Relaxed structures: Hf2NbMn8Al

In Hf2NbMn8Al, one Hf atom in 6 (next to 3 Al, 12 Mn and 1 Nb) was replaced by Sc, Ti or Zr. All runs used one cell of 36 atoms, in which the atoms and the lattice relaxed.

Hf2NbMn8Al (P3m1), spin-polarized, relaxed in PBEsol:
{"group": "P3m1", "cell": {"a": 4.757, "c": 7.873}, "sites": [["Al", "1c", "2/3", "1/3", 0.1221], ["Hf", "1a", 0, 0, 0.0007], ["Hf", "1c", "2/3", "1/3", 0.4879], ["Mn", "1b", "1/3", "2/3", 0.0589], ["Mn", "1b", "1/3", "2/3", 0.5653], ["Mn", "3d", 0.1621, 0.3242, 0.3074], ["Mn", "3d", 0.5068, 0.0136, 0.8104], ["Nb", "1a", 0, 0, 0.6244]]}

Sc substituting for Hf (next to 3 Al, 12 Mn and 1 Nb) in Hf2NbMn8Al (P3m1), 1 in 6, spin-polarized, relaxed in PBEsol:
{"group": "P31m", "cell": {"a": 8.239, "c": 7.864}, "sites": [["Al", "3c", 0, 0.3311, 0.8787], ["Hf", "2b", "1/3", "2/3", 0.9994], ["Hf", "3c", 0, 0.3328, 0.5119], ["Mn", "3c", 0, 0.493, 0.1894], ["Mn", "3c", 0, 0.6654, 0.9416], ["Mn", "3c", 0, 0.6661, 0.4351], ["Mn", "3c", 0, 0.8384, 0.6923], ["Mn", "6d", 0.1602, 0.3331, 0.1896], ["Mn", "6d", 0.171, 0.6668, 0.6928], ["Nb", "1a", 0, 0, 0.3719], ["Nb", "2b", "1/3", "2/3", 0.3761], ["Sc", "1a", 0, 0, 0.9984]]}

Ti substituting for Hf (next to 3 Al, 12 Mn and 1 Nb) in Hf2NbMn8Al (P3m1), 1 in 6, spin-polarized, relaxed in PBEsol:
{"group": "P31m", "cell": {"a": 8.217, "c": 7.845}, "sites": [["Al", "3c", 0, 0.3296, 0.8796], ["Hf", "2b", "1/3", "2/3", 0.9992], ["Hf", "3c", 0, 0.3312, 0.5123], ["Mn", "3c", 0, 0.4925, 0.1899], ["Mn", "3c", 0, 0.6657, 0.4345], ["Mn", "3c", 0, 0.6713, 0.9417], ["Mn", "3c", 0, 0.8392, 0.6968], ["Mn", "6d", 0.159, 0.3307, 0.1874], ["Mn", "6d", 0.1708, 0.6664, 0.6924], ["Nb", "1a", 0, 0, 0.3703], ["Nb", "2b", "1/3", "2/3", 0.3758], ["Ti", "1a", 0, 0, 0.9983]]}

Ti substituting for Hf (next to 3 Al, 12 Mn and 1 Nb) in Hf2NbMn8Al (P3m1), 1 in 6, spin-polarized, relaxed in r2SCAN (doubtful):
{"group": "P31m", "cell": {"a": 8.887, "c": 8.413}, "sites": [["Al", "3c", 0, 0.669, 0.8812], ["Hf", "2b", "1/3", "2/3", 0.0008], ["Hf", "3c", 0, 0.6674, 0.5057], ["Mn", "3c", 0, 0.165, 0.6902], ["Mn", "3c", 0, 0.3305, 0.4396], ["Mn", "3c", 0, 0.3334, 0.9426], ["Mn", "3c", 0, 0.5004, 0.1925], ["Mn", "6d", 0.165, 0.8325, 0.1896], ["Mn", "6d", 0.1687, 0.5002, 0.6876], ["Nb", "1a", 0, 0, 0.3786], ["Nb", "2b", "1/3", "2/3", 0.3816], ["Ti", "1a", 0, 0, 0.9999]]}

Zr substituting for Hf (next to 3 Al, 12 Mn and 1 Nb) in Hf2NbMn8Al (P3m1), 1 in 6, spin-polarized, relaxed in PBEsol:
{"group": "P31m", "cell": {"a": 8.244, "c": 7.876}, "sites": [["Al", "3c", 0, 0.3341, 0.8777], ["Hf", "2b", "1/3", "2/3", 0.9996], ["Hf", "3c", 0, 0.3337, 0.512], ["Mn", "3c", 0, 0.4929, 0.1895], ["Mn", "3c", 0, 0.6654, 0.9413], ["Mn", "3c", 0, 0.6668, 0.4345], ["Mn", "3c", 0, 0.8376, 0.6912], ["Mn", "6d", 0.1603, 0.334, 0.1901], ["Mn", "6d", 0.1712, 0.6668, 0.6928], ["Nb", "1a", 0, 0, 0.3756], ["Nb", "2b", "1/3", "2/3", 0.3761], ["Zr", "1a", 0, 0, 0.9984]]}
